Relaxed structures: P42/nmc Nb4O5(100) on Pm-3m SrMg(110)

3 cells of Nb4O5(100) on 4 of SrMg(110), with [01-1] along [001]; the film is strained by +2.7% and +0.5% in the plane and −1.2% along its normal. The learned potential PET-MAD placed the film on the substrate, for up to three pairs of terminations. DFT then relaxed up to 6 Å on each side of the interface, with the rest of the substrate held and the rest of the film rigid, and the same atoms of each slab alone.

The interface (16 Mg, 48 Nb, 60 O and 16 Sr atoms), relaxed in r2SCAN+rVV10:
140
Lattice="8.3582 0 0 0 11.8202 0 0 0 38.4" pbc="T T F"
Sr 0 2.946 7.33
Sr 4.179 2.946 7.33
Sr 0 8.857 7.33
Sr 4.179 8.857 7.33
Mg 2.089 5.902 7.536
Mg 6.268 5.902 7.536
Mg 2.089 11.812 7.536
Mg 6.268 11.812 7.536
Mg 2.092 2.956 10.229
Mg 6.271 2.956 10.229
Mg 2.092 8.866 10.229
Mg 6.271 8.866 10.229
Sr 0.001 -0.001 10.336
Sr 4.18 -0.001 10.336
Sr 0.001 5.909 10.336
Sr 4.18 5.909 10.336
Mg 2.458 5.914 13.122
Sr 0.153 8.62 13.191
Mg 1.915 11.686 13.192
Sr 4.399 9.082 13.333
Sr 4.306 2.797 13.397
Sr 8.347 3.283 13.361
Mg 7.011 11.732 13.851
Mg 5.974 6.07 14.492
Mg 2.045 9.787 15.839
Sr 1.734 1.116 16.346
Mg 6.24 3.793 16.536
Sr 2.006 6.282 16.474
Mg 7.244 8.933 16.468
Sr 6.033 0.29 17.413
O 2.628 10.811 17.568
O 5.893 8.211 17.8
O 5.597 2.551 17.97
O 0.015 0.57 18.06
O 2.601 4.649 18.119
Mg 0.641 4.148 18.227
O 0.275 6.143 18.181
Nb 6.648 6.4 18.212
Nb 3.58 2.833 18.302
Nb 0.659 10.506 18.284
Sr 3.789 8.923 18.504
O 5.251 10.863 19.311
O 2.677 7.077 19.449
Nb 6.756 9.201 19.486
Nb 3.199 11.771 19.505
Nb 1.03 1.431 19.619
Nb 6.081 3.764 19.564
Nb 3.755 5.323 19.648
Nb 0.606 7.625 19.573
O 8.149 3.199 19.68
Nb 3.554 2.524 20.891
Nb 6.344 6.459 20.87
O 5.295 8.39 20.89
O 2.97 10.07 20.888
Nb 0.798 10.404 20.873
O 8.092 0.507 20.982
O 5.734 2.195 20.957
O 2.54 4.473 21.012
O 0.161 6.152 20.984
O 3.976 0.524 21.393
O 1.214 8.409 21.449
O 7.115 10.106 21.397
Nb 6.092 0.189 21.485
O 1.537 2.271 21.498
Nb 0.508 4.162 21.542
O 6.733 4.495 21.49
O 4.338 6.204 21.491
Nb 3.328 8.092 21.571
Nb 0.253 1.364 22.843
Nb 6.344 2.968 22.832
O 4.175 3.395 22.842
Nb 0.781 6.915 22.847
O 6.955 7.345 22.814
Nb 5.847 9.248 22.801
Nb 3.573 10.86 22.801
O 1.399 11.272 22.824
Nb 3.047 5.313 22.867
Nb 6.103 0.215 24.19
O 3.942 0.531 24.238
O 1.545 2.228 24.234
Nb 0.531 4.155 24.19
O 6.728 4.472 24.238
O 4.331 6.168 24.234
Nb 3.317 8.095 24.19
O 1.155 8.412 24.238
O 7.117 10.108 24.234
O 8.109 0.511 24.717
O 5.713 2.21 24.714
O 2.537 4.451 24.717
O 0.141 6.15 24.714
O 5.323 8.391 24.717
O 2.927 10.09 24.714
Nb 3.556 2.525 24.762
Nb 6.342 6.465 24.762
Nb 0.77 10.405 24.762
Nb 1.034 1.369 26.107
O 8.275 3.288 26.108
Nb 6.089 3.703 26.106
Nb 3.82 5.309 26.107
O 2.703 7.228 26.108
Nb 0.517 7.643 26.106
Nb 6.606 9.249 26.107
O 5.489 11.168 26.108
Nb 3.303 11.583 26.106
O 8.105 0.499 27.479
O 5.7 2.2 27.478
Nb 3.584 2.567 27.476
O 2.533 4.439 27.479
O 0.128 6.141 27.478
Nb 6.37 6.507 27.476
O 5.319 8.38 27.479
O 2.914 10.081 27.478
Nb 0.798 10.447 27.476
Nb 6.112 0.229 28.029
O 3.945 0.528 27.989
O 1.542 2.227 27.992
Nb 0.54 4.169 28.029
O 6.731 4.468 27.989
O 4.328 6.167 27.992
Nb 3.326 8.109 28.029
O 1.159 8.408 27.989
O 7.114 10.107 27.992
Nb 0.372 1.367 29.395
Nb 6.304 3.082 29.39
O 4.304 3.585 29.385
Nb 3.158 5.307 29.395
Nb 0.732 7.022 29.39
O 7.091 7.526 29.385
Nb 5.944 9.247 29.395
Nb 3.518 10.962 29.39
O 1.518 11.466 29.385
Nb 5.951 0.006 30.669
Nb 0.379 3.946 30.669
Nb 3.165 7.886 30.669
O 4.082 0.187 30.954
O 1.154 2.234 30.967
O 6.868 4.127 30.954
O 3.94 6.174 30.967
O 1.296 8.067 30.954
O 6.726 10.114 30.967

The strained slab of P42/nmc Nb4O5(100) alone (48 Nb and 60 O atoms), relaxed in r2SCAN+rVV10:
108
Lattice="8.3582 0 0 0 11.8202 0 0 0 26.88" pbc="T T F"
O 0.29 0.565 7.019
O 5.878 2.519 7.024
O 3.074 4.506 7.02
O 0.307 6.457 7.025
O 5.857 8.445 7.022
O 3.091 10.404 7.022
Nb 3.988 2.825 7.217
Nb 6.775 6.767 7.216
Nb 1.2 10.703 7.217
Nb 1.155 1.403 8.532
Nb 6.387 3.615 8.532
Nb 3.941 5.343 8.531
Nb 0.814 7.554 8.532
Nb 6.726 9.284 8.531
Nb 3.6 11.495 8.533
O 0.034 3.138 8.57
O 2.82 7.078 8.57
O 5.606 11.018 8.57
Nb 3.789 2.54 9.837
Nb 6.575 6.48 9.837
Nb 1.004 10.421 9.836
O 8.355 0.546 9.944
O 5.96 2.239 9.944
O 2.783 4.486 9.944
O 0.387 6.179 9.944
O 5.569 8.425 9.944
O 3.174 10.12 9.944
Nb 6.327 0.217 10.449
O 4.21 0.561 10.441
O 1.782 2.277 10.44
Nb 0.755 4.158 10.449
O 6.996 4.501 10.441
O 4.568 6.217 10.439
Nb 3.54 8.098 10.449
O 1.424 8.441 10.441
O 7.354 10.157 10.439
Nb 0.517 1.405 11.816
Nb 6.598 3.016 11.815
O 4.424 3.44 11.795
Nb 3.303 5.346 11.816
Nb 1.026 6.957 11.815
O 7.21 7.38 11.795
Nb 6.089 9.286 11.815
Nb 3.812 10.897 11.815
O 1.638 11.321 11.795
Nb 6.354 0.254 13.163
O 4.193 0.57 13.212
O 1.796 2.267 13.208
Nb 0.782 4.194 13.163
O 6.979 4.51 13.212
O 4.582 6.207 13.208
Nb 3.568 8.134 13.163
O 1.407 8.45 13.212
O 7.368 10.147 13.208
O 0.002 0.549 13.69
O 5.964 2.248 13.688
Nb 3.807 2.564 13.736
O 2.788 4.489 13.69
O 0.392 6.189 13.688
Nb 6.593 6.504 13.736
O 5.574 8.429 13.69
O 3.178 10.129 13.688
Nb 1.021 10.444 13.736
Nb 1.285 1.407 15.081
O 0.168 3.326 15.082
Nb 6.34 3.742 15.079
Nb 4.071 5.347 15.081
O 2.954 7.266 15.082
Nb 0.768 7.682 15.079
Nb 6.857 9.287 15.081
O 5.74 11.207 15.082
Nb 3.554 11.622 15.079
Nb 3.835 2.606 16.449
Nb 6.621 6.546 16.449
Nb 1.049 10.486 16.449
O 8.357 0.538 16.452
O 5.951 2.239 16.451
O 2.784 4.478 16.452
O 0.379 6.179 16.451
O 5.571 8.418 16.452
O 3.165 10.119 16.451
Nb 6.363 0.267 17.002
O 4.196 0.567 16.963
O 1.794 2.265 16.965
Nb 0.791 4.207 17.002
O 6.982 4.507 16.963
O 4.58 6.205 16.965
Nb 3.577 8.147 17.002
O 1.41 8.447 16.963
O 7.366 10.145 16.965
Nb 0.623 1.405 18.368
Nb 6.555 3.121 18.363
O 4.556 3.624 18.358
Nb 3.409 5.346 18.368
Nb 0.983 7.061 18.363
O 7.342 7.564 18.358
Nb 6.195 9.286 18.368
Nb 3.769 11.001 18.363
O 1.77 11.504 18.358
Nb 6.202 0.045 19.642
Nb 0.63 3.985 19.642
Nb 3.416 7.925 19.642
O 4.333 0.226 19.928
O 1.405 2.273 19.941
O 7.119 4.166 19.928
O 4.191 6.213 19.941
O 1.547 8.106 19.928
O 6.977 10.153 19.941

The interface (16 Mg, 48 Nb, 60 O and 16 Sr atoms), relaxed in r2SCAN+rVV10:
140
Lattice="8.3582 0 0 0 11.8202 0 0 0 35.84" pbc="T T F"
Sr 0 2.946 6.586
Sr 4.179 2.946 6.586
Sr 0 8.857 6.586
Sr 4.179 8.857 6.586
Mg 2.089 5.902 6.791
Mg 6.268 5.902 6.791
Mg 2.089 11.812 6.791
Mg 6.268 11.812 6.791
Mg 2.092 2.956 9.485
Mg 6.271 2.956 9.485
Mg 2.092 8.866 9.485
Mg 6.271 8.866 9.485
Sr 0.001 -0.001 9.592
Sr 4.18 -0.001 9.592
Sr 0.001 5.909 9.592
Sr 4.18 5.909 9.592
Sr 0.027 8.807 12.335
Sr 0.06 2.824 12.43
Mg 5.975 5.572 12.364
Mg 6.093 11.561 12.358
Mg 2.257 11.773 12.395
Mg 2.551 5.466 12.563
Sr 4.107 8.673 12.806
Sr 4.514 2.679 13.586
Sr 8.269 5.943 14.763
Sr 8.299 11.694 15.076
Sr 3.977 11.633 15.622
Mg 1.923 3.068 15.747
O 3.758 2.39 15.963
Sr 4.388 5.81 16.065
Mg 1.781 8.244 16.089
Mg 6.356 8.813 16.108
Mg 7.183 3.244 16.228
O 6.577 6.819 16.19
O 1.752 11.667 16.474
Nb 4.544 2.485 17.801
Nb 1.057 5.025 17.949
Nb 6.561 0.981 17.969
Nb 7.37 6.514 17.96
Nb 3.909 9.033 17.987
Nb 1.828 10.58 18.009
Nb 6.989 3.753 19.122
Nb 1.474 7.718 19.121
O 3.203 1.716 19.187
O 0.78 3.441 19.239
O 5.997 5.668 19.226
O 3.614 7.398 19.214
O 0.463 9.613 19.253
O 6.397 11.293 19.328
Nb 4.274 11.663 19.272
O 7.407 1.751 19.727
O 4.948 3.488 19.677
O 1.875 5.717 19.746
Nb 1.174 1.461 19.842
Nb 3.965 5.363 19.817
O 7.82 7.422 19.776
Nb 6.79 9.296 19.823
O 4.677 9.661 19.81
O 2.228 11.424 19.845
Nb 7.06 0.234 21.144
O 4.817 0.674 21.118
Nb 3.694 2.607 21.095
Nb 1.439 4.192 21.105
O 7.551 4.534 21.054
Nb 6.489 6.543 21.121
Nb 4.257 8.12 21.117
O 2.008 8.478 21.059
Nb 0.925 10.47 21.133
Nb 3.975 5.361 22.446
Nb 1.196 1.443 22.471
O 7.394 1.744 22.524
O 4.981 3.442 22.498
O 1.819 5.679 22.508
O 7.773 7.379 22.521
Nb 6.764 9.3 22.473
O 4.612 9.617 22.518
O 2.202 11.329 22.523
O 3.198 1.72 22.991
O 0.802 3.419 22.989
Nb 7.003 3.734 23.037
O 5.984 5.66 22.991
O 3.588 7.359 22.989
Nb 1.431 7.674 23.037
O 0.411 9.6 22.991
O 6.374 11.299 22.989
Nb 4.217 11.614 23.037
O 0.584 0.574 24.392
Nb 6.742 0.975 24.391
Nb 4.478 2.585 24.392
O 3.37 4.514 24.392
Nb 1.17 4.915 24.391
Nb 7.264 6.525 24.392
O 6.156 8.454 24.392
Nb 3.956 8.855 24.391
Nb 1.692 10.465 24.392
Nb 6.988 3.722 25.691
Nb 1.415 7.662 25.691
Nb 4.202 11.602 25.691
O 3.219 1.731 25.813
O 0.794 3.447 25.814
O 6.005 5.671 25.813
O 3.58 7.387 25.814
O 0.433 9.611 25.813
O 6.366 11.327 25.814
Nb 1.206 1.459 26.321
O 7.41 1.742 26.252
O 4.979 3.465 26.253
Nb 3.992 5.399 26.321
O 1.838 5.682 26.252
O 7.765 7.405 26.253
Nb 6.778 9.339 26.321
O 4.624 9.622 26.252
O 2.193 11.345 26.253
O 4.864 0.715 27.597
O 7.65 4.655 27.597
O 2.078 8.596 27.597
Nb 7.06 0.282 27.723
Nb 3.719 2.64 27.722
Nb 1.488 4.222 27.723
Nb 6.505 6.58 27.722
Nb 4.274 8.162 27.723
Nb 0.933 10.52 27.722
Nb 1.218 1.466 28.92
Nb 4.004 5.406 28.92
Nb 6.79 9.346 28.92
O 7.343 1.767 29.041
O 5.033 3.4 29.032
O 1.77 5.707 29.041
O 7.819 7.34 29.032
O 4.557 9.647 29.041
O 2.247 11.28 29.032
Nb 7.002 3.735 29.138
Nb 1.43 7.675 29.138
Nb 4.216 11.615 29.138
O 3.255 1.575 29.464
O 0.643 3.426 29.464
O 6.041 5.515 29.464
O 3.429 7.367 29.464
O 0.469 9.455 29.464
O 6.215 11.306 29.464

The strained slab of P42/nmc Nb4O5(100) alone (48 Nb and 60 O atoms), relaxed in r2SCAN+rVV10:
108
Lattice="8.3582 0 0 0 11.8202 0 0 0 25.6" pbc="T T F"
O 0.332 0.314 6.889
O 3.117 4.252 6.887
O 5.903 8.191 6.885
Nb 4.526 2.775 7.371
Nb 7.312 6.715 7.371
Nb 1.742 10.655 7.371
Nb 6.946 0.963 7.553
Nb 1.373 4.903 7.552
Nb 4.161 8.841 7.553
O 0.556 3.427 8.501
Nb 6.808 3.84 8.539
O 3.342 7.367 8.5
Nb 1.236 7.78 8.538
O 6.128 11.307 8.5
Nb 4.022 11.721 8.539
O 3.092 1.824 8.603
O 5.878 5.764 8.603
O 0.306 9.704 8.602
Nb 1.063 1.451 9.219
Nb 3.849 5.391 9.22
Nb 6.636 9.331 9.22
O 7.269 1.853 9.282
O 4.855 3.503 9.26
O 1.697 5.793 9.282
O 7.641 7.443 9.26
O 4.484 9.733 9.282
O 2.069 11.383 9.26
Nb 6.821 0.256 10.532
O 4.595 0.632 10.479
Nb 3.486 2.598 10.538
Nb 1.248 4.196 10.532
O 7.381 4.573 10.479
Nb 6.272 6.538 10.537
Nb 4.035 8.136 10.532
O 1.809 8.513 10.479
Nb 0.7 10.478 10.537
Nb 0.983 1.421 11.897
O 7.2 1.714 11.933
O 4.762 3.442 11.93
Nb 3.769 5.361 11.897
O 1.628 5.654 11.933
O 7.548 7.382 11.93
Nb 6.555 9.301 11.897
O 4.414 9.594 11.933
O 1.976 11.322 11.93
O 2.982 1.704 12.405
O 0.586 3.404 12.403
O 5.768 5.644 12.405
O 3.372 7.344 12.403
O 0.196 9.585 12.405
O 6.158 11.284 12.403
Nb 6.788 3.719 12.451
Nb 1.215 7.659 12.451
Nb 4.002 11.599 12.451
O 0.368 0.559 13.805
Nb 6.527 0.959 13.805
Nb 4.263 2.57 13.806
O 3.154 4.499 13.805
Nb 0.955 4.899 13.805
Nb 7.049 6.51 13.806
O 5.94 8.439 13.805
Nb 3.74 8.839 13.805
Nb 1.476 10.45 13.806
Nb 6.772 3.707 15.105
Nb 1.2 7.647 15.105
Nb 3.986 11.587 15.105
O 3.004 1.716 15.227
O 0.578 3.431 15.228
O 5.79 5.656 15.227
O 3.365 7.371 15.228
O 0.218 9.596 15.227
O 6.151 11.311 15.228
Nb 0.991 1.444 15.735
O 7.194 1.726 15.665
O 4.763 3.449 15.666
Nb 3.777 5.384 15.735
O 1.622 5.667 15.665
O 7.549 7.389 15.666
Nb 6.563 9.324 15.735
O 4.408 9.607 15.665
O 1.977 11.329 15.666
O 4.648 0.7 17.011
O 7.434 4.64 17.011
O 1.862 8.58 17.011
Nb 6.844 0.266 17.136
Nb 3.504 2.625 17.135
Nb 1.272 4.207 17.136
Nb 6.29 6.565 17.135
Nb 4.058 8.146 17.136
Nb 0.718 10.505 17.135
Nb 1.002 1.45 18.334
Nb 3.788 5.39 18.334
Nb 6.574 9.331 18.334
O 4.817 3.385 18.446
O 7.603 7.325 18.446
O 2.031 11.265 18.446
O 7.127 1.752 18.455
O 1.555 5.692 18.455
O 4.341 9.632 18.455
Nb 6.787 3.72 18.551
Nb 1.214 7.66 18.551
Nb 4.001 11.6 18.551
O 3.039 1.56 18.878
O 0.427 3.411 18.878
O 5.825 5.5 18.878
O 3.213 7.351 18.878
O 0.253 9.44 18.878
O 5.999 11.291 18.878

The interface (16 Mg, 48 Nb, 60 O and 16 Sr atoms), relaxed in r2SCAN+rVV10:
140
Lattice="8.3582 0 0 0 11.8202 0 0 0 36" pbc="T T F"
Sr 0 2.946 6.504
Sr 4.179 2.946 6.504
Sr 0 8.857 6.504
Sr 4.179 8.857 6.504
Mg 2.089 5.902 6.71
Mg 6.268 5.902 6.71
Mg 2.089 11.812 6.71
Mg 6.268 11.812 6.71
Mg 2.092 2.956 9.403
Mg 6.271 2.956 9.403
Mg 2.092 8.866 9.403
Mg 6.271 8.866 9.403
Sr 0.001 -0.001 9.51
Sr 4.18 -0.001 9.51
Sr 0.001 5.909 9.51
Sr 4.18 5.909 9.51
Mg 2.178 0.046 12.319
Sr 0.013 2.94 12.346
Mg 2.171 5.975 12.334
Mg 6.171 5.92 12.421
Sr 0.004 8.853 12.362
Mg 6.194 11.792 12.392
Sr 4.143 2.966 12.496
Sr 4.118 8.902 12.589
Sr 0.004 5.834 15.077
Sr 0.054 11.707 15.064
Mg 6.524 2.941 15.338
Mg 6.383 8.94 15.329
Sr 4.296 0.112 15.428
Sr 4.227 5.983 15.439
Mg 1.548 2.586 15.911
Mg 1.586 8.489 15.915
O 1.008 1.023 17.194
O 0.651 7.171 17.222
O 6.196 3.227 17.292
O 6.541 8.904 17.312
O 3.72 4.926 17.416
O 3.438 11.035 17.386
O 5.205 1.01 17.67
Nb 7.157 1.295 17.739
O 2.005 3.285 17.731
O 7.989 5.02 17.665
O 4.817 7.206 17.68
O 2.439 8.891 17.711
Nb 4.436 9.165 17.708
O 7.63 11.194 17.66
Nb 1.618 5.243 17.82
Nb 4.203 2.968 17.884
Nb 6.985 6.926 17.882
Nb 1.427 10.863 17.894
Nb 3.93 0.255 19.126
Nb 1.726 1.782 19.109
O 7.977 2.384 19.103
Nb 6.718 4.197 19.088
Nb 4.528 5.736 19.137
O 2.412 6.387 19.149
Nb 1.126 8.128 19.11
Nb 7.318 9.707 19.09
O 5.182 10.229 19.121
O 5.233 1.055 20.536
Nb 4.226 2.973 20.471
O 2.071 3.275 20.536
O 8.004 5.003 20.529
Nb 7.005 6.932 20.469
O 4.858 7.241 20.532
O 2.429 8.946 20.528
Nb 1.42 10.868 20.475
O 7.632 11.181 20.531
O 1.033 1.039 20.998
O 6.241 3.276 20.989
O 3.822 4.976 20.998
O 0.652 7.224 20.999
O 6.607 8.931 20.986
O 3.447 11.155 20.995
Nb 7.239 1.349 21.085
Nb 1.658 5.275 21.066
Nb 4.446 9.221 21.086
Nb 4.721 0.198 22.396
O 3.613 2.127 22.396
Nb 1.413 2.527 22.396
Nb 7.508 4.138 22.396
O 6.399 6.067 22.396
Nb 4.199 6.468 22.396
Nb 1.935 8.078 22.396
O 0.827 10.007 22.396
Nb 6.986 10.408 22.396
Nb 7.244 1.35 23.749
Nb 1.672 5.29 23.749
Nb 4.458 9.23 23.749
O 1.046 1.032 23.797
O 6.226 3.276 23.797
O 3.832 4.972 23.797
O 0.654 7.216 23.797
O 6.618 8.912 23.797
O 3.44 11.156 23.797
O 5.228 1.057 24.266
Nb 4.22 2.986 24.325
O 2.064 3.293 24.264
O 8.014 4.997 24.266
Nb 7.006 6.926 24.325
O 4.85 7.233 24.264
O 2.442 8.937 24.266
Nb 1.434 10.866 24.325
O 7.636 11.173 24.264
Nb 3.942 0.206 25.644
Nb 1.696 1.797 25.646
Nb 6.728 4.146 25.644
Nb 4.483 5.737 25.646
Nb 1.156 8.086 25.644
Nb 7.269 9.678 25.646
O 7.768 2.09 25.761
O 2.196 6.03 25.761
O 4.982 9.97 25.761
Nb 4.234 2.997 26.916
Nb 7.02 6.937 26.916
Nb 1.448 10.877 26.916
O 5.27 1.106 27.034
O 2.107 3.346 27.035
O 8.056 5.047 27.034
O 4.893 7.287 27.035
O 2.484 8.987 27.034
O 7.679 11.227 27.035
O 1.041 1.053 27.573
O 6.251 3.287 27.569
O 3.827 4.993 27.573
O 0.679 7.227 27.569
O 6.613 8.934 27.573
O 3.465 11.167 27.569
Nb 7.299 1.437 27.714
Nb 1.727 5.377 27.714
Nb 4.513 9.317 27.714
Nb 4.698 0.334 28.809
Nb 1.6 2.521 28.798
Nb 7.484 4.274 28.809
Nb 4.386 6.461 28.798
Nb 1.912 8.214 28.809
Nb 7.173 10.401 28.798
O 3.226 1.557 29.475
O 6.012 5.497 29.475
O 0.44 9.437 29.475

The strained slab of P42/nmc Nb4O5(100) alone (48 Nb and 60 O atoms), relaxed in r2SCAN+rVV10:
108
Lattice="8.3582 0 0 0 11.8202 0 0 0 25.6" pbc="T T F"
O 0.888 1.118 6.625
O 6.351 3.166 6.629
O 3.674 5.059 6.625
O 0.779 7.106 6.629
O 6.46 8.999 6.625
O 3.565 11.046 6.629
Nb 7.292 1.424 6.993
Nb 1.719 5.364 6.993
Nb 4.505 9.304 6.993
O 5.327 1.08 7.218
Nb 4.259 3.05 7.228
O 2.045 3.399 7.226
O 8.113 5.02 7.218
Nb 7.045 6.99 7.228
O 4.831 7.339 7.226
O 2.541 8.96 7.218
Nb 1.473 10.93 7.228
O 7.618 11.279 7.226
Nb 3.961 0.279 8.456
Nb 1.749 1.84 8.458
Nb 6.747 4.219 8.456
Nb 4.535 5.78 8.458
Nb 1.174 8.159 8.456
Nb 7.321 9.72 8.458
O 7.853 2.222 8.585
O 2.281 6.161 8.584
O 5.067 10.102 8.585
O 5.223 1.075 9.935
Nb 4.239 3.017 9.855
O 2.08 3.296 9.936
O 8.009 5.015 9.935
Nb 7.025 6.957 9.855
O 4.866 7.236 9.936
O 2.437 8.955 9.935
Nb 1.453 10.897 9.855
O 7.652 11.176 9.936
O 1.051 1.058 10.374
O 6.244 3.299 10.373
O 3.837 4.998 10.374
O 0.672 7.239 10.373
O 6.623 8.938 10.374
O 3.458 11.179 10.373
Nb 7.226 1.328 10.51
Nb 1.654 5.269 10.51
Nb 4.44 9.209 10.51
Nb 4.721 0.197 11.797
O 3.612 2.126 11.797
Nb 1.413 2.526 11.797
Nb 7.507 4.136 11.797
O 6.399 6.066 11.797
Nb 4.199 6.466 11.797
Nb 1.935 8.077 11.797
O 0.826 10.006 11.797
Nb 6.985 10.406 11.797
O 1.045 1.03 13.198
Nb 7.243 1.348 13.15
O 6.225 3.274 13.198
O 3.831 4.97 13.198
Nb 1.671 5.288 13.15
O 0.653 7.214 13.198
O 6.617 8.91 13.198
Nb 4.457 9.228 13.15
O 3.439 11.154 13.198
O 5.228 1.055 13.667
Nb 4.22 2.985 13.726
O 2.063 3.291 13.665
O 8.014 4.995 13.667
Nb 7.006 6.925 13.726
O 4.849 7.231 13.665
O 2.441 8.935 13.667
Nb 1.433 10.865 13.726
O 7.635 11.171 13.665
Nb 3.941 0.204 15.044
Nb 1.696 1.796 15.047
Nb 6.727 4.144 15.044
Nb 4.482 5.736 15.047
Nb 1.155 8.084 15.044
Nb 7.268 9.676 15.047
O 7.768 2.088 15.162
O 2.195 6.028 15.162
O 4.981 9.968 15.162
Nb 4.233 2.995 16.317
Nb 7.019 6.935 16.317
Nb 1.447 10.875 16.317
O 5.269 1.105 16.434
O 2.106 3.345 16.436
O 8.055 5.045 16.434
O 4.892 7.285 16.436
O 2.483 8.985 16.434
O 7.678 11.225 16.436
O 1.04 1.052 16.974
O 6.25 3.285 16.97
O 3.826 4.992 16.974
O 0.678 7.225 16.97
O 6.612 8.932 16.974
O 3.464 11.165 16.97
Nb 7.298 1.435 17.115
Nb 1.726 5.375 17.115
Nb 4.512 9.315 17.115
Nb 4.697 0.333 18.209
Nb 1.6 2.519 18.199
Nb 7.483 4.273 18.209
Nb 4.386 6.459 18.199
Nb 1.911 8.213 18.209
Nb 7.172 10.399 18.199
O 3.225 1.556 18.875
O 6.012 5.496 18.875
O 0.439 9.436 18.875
